Relaxed structures: Fm-3m LiCl(100) on C2/c LuNbO4(010)

2 cells of LiCl(100) on 1 of LuNbO4(010), with [010] along [001]; the film is strained by +3.7% and −3.5% in the plane and +0.1% along its normal. The learned potential PET-MAD placed the film on the substrate, for up to three pairs of terminations. DFT then relaxed up to 6 Å on each side of the interface, with the rest of the substrate held and the rest of the film rigid, and the same atoms of each slab alone.

The interface (16 Cl, 16 Li, 8 Lu, 8 Nb and 32 O atoms), relaxed in r2SCAN+rVV10:
80
Lattice="5.0189 0 0 0.3461 5.1506 0 0 0 53.76" pbc="T T F"
O 2.729 1.109 6.689
O 5.15 4.057 6.693
Nb 3.762 0.005 7.721
Lu 1.424 2.579 7.688
O 4.988 1.246 8.565
O 2.89 3.906 8.559
O 2.425 1.306 9.361
O 0.434 3.845 9.365
Nb 1.255 0.002 10.141
Lu 3.938 2.576 10.376
O 5.065 0.864 11.255
O 2.81 4.286 11.253
O 2.639 1.707 12.097
O 5.235 3.443 12.097
Lu 3.764 0 13.007
Nb 1.428 2.575 13.205
O 0.281 1.284 14.041
O 2.575 3.867 14.041
O 2.79 1.284 14.723
O 5.084 3.867 14.723
Nb 3.937 2.575 15.559
Lu 1.255 0 15.756
O 0.13 1.707 16.667
O 2.726 3.443 16.667
O 2.553 0.868 17.452
O 0.303 4.283 17.452
Lu 1.428 2.575 18.362
Nb 3.764 0 18.56
O 4.911 1.291 19.396
O 2.963 3.86 19.396
O 2.402 1.291 20.078
O 0.454 3.86 20.078
Nb 1.255 0 20.914
Lu 3.937 2.575 21.111
O 5.062 0.868 22.022
O 2.812 4.283 22.022
O 2.645 1.703 22.826
O 5.229 3.448 22.825
Lu 3.764 0 23.722
Nb 1.427 2.575 23.924
O 0.253 1.283 24.724
O 2.602 3.868 24.724
O 2.717 1.302 25.492
O 5.156 3.849 25.491
Nb 3.937 2.576 26.295
Lu 1.254 0 26.424
O 4.98 1.492 27.335
O 2.897 3.664 27.335
Cl 2.505 1.185 29.19
Cl 0.355 3.977 29.187
Li 5.052 1.357 29.274
Li 2.827 3.801 29.274
Li 2.571 1.26 31.745
Li 0.291 3.909 31.746
Cl 5.091 1.319 31.769
Cl 2.789 3.853 31.769
Li 0.091 1.306 34.299
Cl 2.601 1.306 34.299
Cl 0.264 3.881 34.299
Li 2.774 3.881 34.299
Cl 0.091 1.306 36.842
Li 2.601 1.306 36.842
Li 0.264 3.881 36.842
Cl 2.774 3.881 36.842
Li 0.091 1.306 39.385
Cl 2.601 1.306 39.385
Cl 0.264 3.881 39.385
Li 2.774 3.881 39.385
Cl 0.091 1.306 41.928
Li 2.601 1.306 41.928
Li 0.264 3.881 41.928
Cl 2.774 3.881 41.928
Cl 2.6 1.303 44.442
Cl 0.264 3.879 44.442
Li 0.099 1.314 44.508
Li 2.782 3.889 44.508
Li 2.604 1.31 46.869
Li 0.267 3.885 46.869
Cl 0.093 1.304 47.045
Cl 2.776 3.88 47.045

The strained slab of Fm-3m LiCl(100) alone (16 Cl and 16 Li atoms), relaxed in r2SCAN+rVV10:
32
Lattice="5.0189 0 0 0.3461 5.1506 0 0 0 32" pbc="T T F"
Cl 2.604 1.291 7.069
Cl 0.265 3.868 7.07
Li 0.089 1.299 7.258
Li 2.779 3.882 7.256
Li 2.602 1.296 9.593
Li 0.268 3.873 9.593
Cl 0.092 1.293 9.67
Cl 2.775 3.869 9.67
Li 0.092 1.294 12.185
Cl 2.601 1.294 12.185
Cl 0.265 3.869 12.185
Li 2.774 3.869 12.185
Cl 0.092 1.294 14.728
Li 2.601 1.294 14.728
Li 0.265 3.869 14.728
Cl 2.774 3.869 14.728
Li 0.092 1.294 17.271
Cl 2.601 1.294 17.271
Cl 0.265 3.869 17.271
Li 2.774 3.869 17.271
Cl 0.092 1.294 19.814
Li 2.601 1.294 19.814
Li 0.265 3.869 19.814
Cl 2.774 3.869 19.814
Cl 2.601 1.292 22.328
Cl 0.264 3.867 22.328
Li 0.1 1.302 22.394
Li 2.782 3.877 22.394
Li 2.604 1.298 24.755
Li 0.268 3.874 24.755
Cl 0.094 1.293 24.931
Cl 2.776 3.868 24.931
